Relaxed structures: Fm-3m Na2Te(111) on F-43m GaSb(111)A

3 cells of Na2Te(111) on 4 of GaSb(111)A, with [11-2] along [10-1]; the film is strained by −2.3% and −2.3% in the plane and +1.6% along its normal. The learned potential PET-MAD placed the film on the substrate, for up to three pairs of terminations. DFT then relaxed up to 6 Å on each side of the interface, with the rest of the substrate held and the rest of the film rigid, and the same atoms of each slab alone.

The interface (28 Ga, 30 Na, 28 Sb and 15 Te atoms), relaxed in r2SCAN+rVV10:
101
Lattice="8.6404 0 0 -4.3202 7.4828 0 0 0 57.6" pbc="T T F"
Ga 6.496 1.234 6.763
Sb -2.151 6.231 7.879
Sb -0.083 2.436 8.146
Sb 4.427 2.434 8.14
Sb 2.173 6.338 8.146
Ga 2.172 3.735 8.72
Ga -2.151 3.876 9.068
Ga -4.188 7.411 9.068
Ga -0.111 7.408 9.066
Sb 2.162 3.74 11.534
Sb -2.159 3.747 11.707
Sb -4.312 7.479 11.706
Sb -0.005 7.479 11.705
Ga 2.16 1.247 12.541
Ga 6.48 1.247 12.541
Ga 0 4.989 12.541
Ga 4.32 4.989 12.541
Sb 2.16 1.247 15.187
Sb 6.48 1.247 15.187
Sb 0 4.989 15.187
Sb 4.32 4.989 15.187
Ga 0 2.494 16.068
Ga 4.32 2.494 16.068
Ga -2.16 6.236 16.068
Ga 2.16 6.236 16.068
Sb 0 2.494 18.714
Sb 4.32 2.494 18.714
Sb -2.16 6.236 18.714
Sb 2.16 6.236 18.714
Ga 0 0 19.596
Ga 4.32 0 19.596
Ga -2.16 3.741 19.596
Ga 2.16 3.741 19.596
Sb 0 0 22.241
Sb 4.32 0 22.241
Sb -2.16 3.741 22.241
Sb 2.16 3.741 22.241
Ga 2.16 1.247 23.123
Ga 6.48 1.247 23.123
Ga 0 4.989 23.123
Ga 4.32 4.989 23.123
Sb 2.137 1.18 25.754
Sb 6.554 1.29 25.77
Sb -0.01 5.008 25.781
Sb 4.218 4.998 25.763
Ga 4.307 2.463 26.507
Ga 0.09 2.541 26.741
Ga -2.226 6.155 26.659
Ga 2.088 6.311 26.733
Sb 4.321 2.392 29.183
Sb -2.587 6.163 29.296
Sb 0.306 2.285 29.416
Sb 2.273 6.593 29.378
Ga -1.954 3.609 29.483
Ga 2.311 4.029 29.868
Ga -0.273 7.252 29.874
Na -4.273 7.4 31.639
Na 0.016 4.679 31.846
Na 4.574 2.281 32.199
Te 2.95 4.692 32.84
Te -1.221 7.266 32.861
Te -1.298 2.285 33.159
Na -2.759 4.824 34.039
Na 1.568 2.223 34.066
Na 1.632 7.204 34.061
Na 3.016 4.71 36.106
Na -1.259 7.236 36.112
Na -1.3 2.254 36.183
Te 1.593 2.24 37.219
Te -2.728 4.735 37.219
Te 1.593 7.229 37.219
Na 4.472 2.241 38.306
Na 0.152 4.735 38.306
Na -4.169 7.229 38.306
Na 1.591 2.239 40.369
Na -2.729 4.733 40.369
Na 1.591 7.227 40.369
Te 4.473 2.24 41.457
Te 0.152 4.735 41.457
Te -4.168 7.229 41.457
Na -1.288 2.241 42.544
Na 3.032 4.735 42.544
Na -1.288 7.229 42.544
Na 4.472 2.239 44.607
Na 0.151 4.733 44.607
Na -4.169 7.227 44.607
Te -1.288 2.24 45.695
Te 3.033 4.735 45.695
Te -1.288 7.229 45.695
Na 1.588 2.238 46.786
Na -2.732 4.732 46.786
Na 1.588 7.226 46.786
Na -1.28 2.244 48.825
Na 3.04 4.738 48.825
Na -1.281 7.232 48.825
Te 1.598 2.243 49.961
Te -2.722 4.737 49.961
Te 1.598 7.231 49.961
Na 4.476 2.242 50.91
Na 0.156 4.737 50.91
Na -4.165 7.231 50.91

The strained slab of Fm-3m Na2Te(111) alone (30 Na and 15 Te atoms), relaxed in r2SCAN+rVV10:
45
Lattice="8.6404 0 0 -4.3202 7.4828 0 0 0 32" pbc="T T F"
Na 4.469 2.235 6.555
Na 0.154 4.733 6.557
Na -4.167 7.223 6.556
Te -1.288 2.234 7.492
Te 3.034 4.73 7.494
Te -1.287 7.222 7.495
Na 1.593 2.234 8.626
Na -2.726 4.727 8.629
Na 1.594 7.224 8.631
Na -1.286 2.231 10.659
Na 3.034 4.722 10.661
Na -1.291 7.22 10.665
Te 1.595 2.232 11.755
Te -2.726 4.727 11.755
Te 1.595 7.221 11.755
Na 4.474 2.232 12.842
Na 0.154 4.727 12.842
Na -4.166 7.221 12.842
Na 1.594 2.23 14.905
Na -2.727 4.725 14.905
Na 1.594 7.219 14.905
Te 4.475 2.232 15.993
Te 0.155 4.727 15.993
Te -4.165 7.221 15.993
Na -1.286 2.232 17.08
Na 3.034 4.727 17.08
Na -1.286 7.221 17.08
Na 4.474 2.23 19.143
Na 0.154 4.725 19.143
Na -4.167 7.219 19.143
Te -1.285 2.232 20.231
Te 3.035 4.727 20.231
Te -1.285 7.221 20.231
Na 1.59 2.23 21.322
Na 5.91 4.724 21.322
Na 1.59 7.218 21.322
Na -1.278 2.236 23.361
Na 3.042 4.73 23.361
Na -1.278 7.224 23.361
Te 1.601 2.235 24.497
Te -2.72 4.729 24.497
Te 1.601 7.223 24.497
Na 4.478 2.234 25.445
Na 0.158 4.729 25.445
Na -4.162 7.223 25.445

The interface (28 Ga, 30 Na, 28 Sb and 15 Te atoms), relaxed in r2SCAN+rVV10:
101
Lattice="8.6404 0 0 -4.3202 7.4828 0 0 0 57.6" pbc="T T F"
Sb 4.328 2.41 6.545
Sb -2.087 6.268 6.55
Sb 2.109 6.266 6.555
Ga 0.008 7.478 7.747
Ga 2.681 4.026 7.773
Ga 5.975 4.029 7.772
Ga 4.331 6.895 7.775
Sb 0.008 0.006 10.367
Sb -2.148 3.733 10.367
Sb 2.162 3.735 10.368
Sb 0.007 7.478 10.394
Ga 2.177 1.242 11.262
Ga 6.477 1.24 11.261
Ga 0.006 4.994 11.261
Ga 4.328 4.988 11.276
Sb 2.16 1.247 13.919
Sb 6.48 1.247 13.919
Sb 0 4.989 13.919
Sb 4.32 4.989 13.919
Ga 0 2.494 14.801
Ga 4.32 2.494 14.801
Ga -2.16 6.236 14.801
Ga 2.16 6.236 14.801
Sb 0 2.494 17.446
Sb 4.32 2.494 17.446
Sb -2.16 6.236 17.446
Sb 2.16 6.236 17.446
Ga 0 0 18.328
Ga 4.32 0 18.328
Ga -2.16 3.741 18.328
Ga 2.16 3.741 18.328
Sb 0 0 20.974
Sb 4.32 0 20.974
Sb -2.16 3.741 20.974
Sb 2.16 3.741 20.974
Ga 2.16 1.247 21.855
Ga 6.48 1.247 21.855
Ga 0 4.989 21.855
Ga 4.32 4.989 21.855
Sb 2.16 1.247 24.501
Sb 6.48 1.247 24.501
Sb 0 4.989 24.501
Sb 4.32 4.989 24.501
Ga 2.152 6.244 25.151
Ga 4.31 2.479 25.404
Ga -2.157 6.252 25.401
Ga 0.021 2.48 25.551
Sb 2.05 6.221 27.735
Sb 4.428 2.606 28.077
Sb -2.249 6.056 28.069
Ga 4.189 0.041 28.31
Sb -0.079 2.515 28.299
Ga 2.232 3.815 28.936
Ga 4.192 7.333 28.856
Ga 6.429 3.76 29.611
Sb 2.789 5.738 30.829
Na -0.017 4.617 31.609
Na 5.332 2.053 31.948
Na -3.258 7.288 31.988
Te -0.526 2.107 33.237
Te 3.941 4.634 33.223
Te -0.548 7.201 33.211
Na 2.319 7.099 34.249
Na 2.306 2.201 34.266
Na -1.821 4.666 34.361
Na -0.537 2.148 36.342
Na -0.543 7.198 36.337
Na 3.776 4.694 36.426
Te 2.339 2.185 37.457
Te -1.981 4.68 37.457
Te 2.339 7.174 37.457
Na 5.218 2.186 38.545
Na 0.898 4.68 38.545
Na -3.422 7.174 38.545
Na 2.338 2.183 40.608
Na -1.982 4.678 40.608
Na 2.338 7.172 40.608
Te 5.219 2.185 41.695
Te 0.899 4.68 41.695
Te -3.421 7.174 41.695
Na -0.542 2.186 42.782
Na 3.778 4.68 42.782
Na -0.542 7.174 42.782
Na 5.218 2.183 44.846
Na 0.898 4.678 44.846
Na -3.422 7.172 44.846
Te -0.541 2.185 45.933
Te 3.779 4.68 45.933
Te -0.541 7.174 45.933
Na 2.335 2.183 47.024
Na -1.986 4.677 47.024
Na 2.335 7.171 47.024
Na -0.534 2.189 49.063
Na 3.786 4.683 49.063
Na -0.534 7.177 49.063
Te 2.345 2.188 50.199
Te -1.975 4.682 50.199
Te 2.345 7.176 50.199
Na 5.223 2.187 51.148
Na 0.902 4.682 51.148
Na -3.418 7.176 51.148
